Relaxed structures: Im-3m W(100) on P4/nmm ZrS(001)

5 cells of W(100) on 4 of ZrS(001), with [012] along [100]; the film is strained by +1.7% and +1.7% in the plane and −1.1% along its normal. The learned potential PET-MAD placed the film on the substrate, for up to three pairs of terminations. DFT then relaxed up to 6 Å on each side of the interface, with the rest of the substrate held and the rest of the film rigid, and the same atoms of each slab alone.

The interface (S24W40Zr24), relaxed in r2SCAN+rVV10:
88
Lattice="7.1841 0 0 0 7.1841 0 0 0 40.32" pbc="T T F"
S 1.79 3.582 6.545
S 5.382 3.582 6.545
S 1.79 7.174 6.545
S 5.382 7.174 6.545
Zr 3.586 1.785 7.269
Zr 7.178 1.785 7.269
Zr 3.586 5.377 7.269
Zr 7.178 5.377 7.269
Zr 1.796 3.581 9.212
Zr 5.388 3.581 9.212
Zr 1.796 7.173 9.212
Zr 5.388 7.173 9.212
S 0 1.786 9.923
S 3.593 1.786 9.923
S 0 5.378 9.923
S 3.593 5.378 9.923
S 1.796 0 12.241
S 5.388 0 12.241
S 1.796 3.592 12.241
S 5.388 3.592 12.241
Zr 0 1.796 12.864
Zr 3.592 1.796 12.864
Zr 0 5.388 12.864
Zr 3.592 5.388 12.864
Zr 1.796 0 14.931
Zr 5.388 0 14.931
Zr 1.796 3.592 14.931
Zr 5.388 3.592 14.931
S 0 1.796 15.553
S 3.592 1.796 15.553
S 0 5.388 15.553
S 3.592 5.388 15.553
S 1.778 0.025 17.822
S 5.412 0.016 17.825
S 1.775 3.571 17.822
S 5.407 3.572 17.826
Zr 3.588 5.389 18.133
Zr 0.001 1.796 18.417
Zr 3.594 1.795 18.351
Zr 0.007 5.388 18.351
Zr 5.364 0.1 20.492
Zr 1.829 3.488 20.489
Zr 5.493 3.619 20.493
Zr 1.697 7.154 20.488
S 3.595 5.387 20.606
S 3.596 1.794 21.036
S 0.005 5.386 21.036
S 0.005 1.793 21.676
W 3.597 5.382 22.938
W 2.173 1.211 22.955
W 5.022 2.373 22.955
W 0.587 3.959 22.955
W 6.609 6.808 22.955
W 4.33 0.311 24.442
W 2.866 3.272 24.443
W 5.71 4.651 24.442
W 1.486 6.116 24.442
W 0.006 1.792 24.506
W 2.172 1.076 26.049
W 5.024 2.507 26.05
W 0.721 3.958 26.05
W 6.475 6.809 26.049
W 3.598 5.384 26.057
W 4.324 0.352 27.58
W 0.006 1.792 27.59
W 2.873 3.231 27.581
W 5.751 4.658 27.58
W 1.446 6.109 27.581
W 2.162 1.073 29.174
W 5.035 2.51 29.174
W 0.725 3.947 29.174
W 3.598 5.384 29.174
W 6.472 6.82 29.174
W 4.317 0.355 30.692
W 0.007 1.792 30.692
W 2.88 3.229 30.692
W 5.754 4.666 30.692
W 1.443 6.103 30.692
W 2.164 1.074 32.336
W 5.038 2.511 32.336
W 0.727 3.948 32.336
W 3.601 5.385 32.336
W 6.475 6.822 32.336
W 4.323 0.354 33.685
W 0.012 1.791 33.685
W 2.886 3.227 33.685
W 5.76 4.664 33.685
W 1.449 6.101 33.685

The strained slab of Im-3m W(100) alone (W40), relaxed in r2SCAN+rVV10:
40
Lattice="7.1841 0 0 0 7.1841 0 0 0 24" pbc="T T F"
W 2.172 1.071 6.689
W 5.046 2.508 6.689
W 0.735 3.945 6.689
W 3.609 5.382 6.689
W 6.483 6.818 6.689
W 4.326 0.354 8.031
W 0.015 1.791 8.031
W 2.889 3.228 8.031
W 5.763 4.665 8.031
W 1.452 6.102 8.031
W 2.17 1.072 9.677
W 5.044 2.509 9.677
W 0.733 3.946 9.677
W 3.607 5.383 9.677
W 6.48 6.82 9.677
W 4.325 0.354 11.191
W 0.015 1.791 11.191
W 2.888 3.228 11.191
W 5.762 4.664 11.191
W 1.451 6.101 11.191
W 2.17 1.073 12.794
W 5.043 2.509 12.794
W 0.733 3.946 12.794
W 3.607 5.383 12.794
W 6.48 6.82 12.794
W 4.325 0.355 14.311
W 0.015 1.792 14.311
W 2.889 3.228 14.311
W 5.762 4.665 14.311
W 1.452 6.102 14.311
W 2.172 1.074 15.955
W 5.046 2.511 15.955
W 0.736 3.947 15.955
W 3.609 5.384 15.955
W 6.483 6.821 15.955
W 4.331 0.353 17.305
W 0.021 1.79 17.305
W 2.894 3.227 17.305
W 5.768 4.664 17.305
W 1.457 6.1 17.305
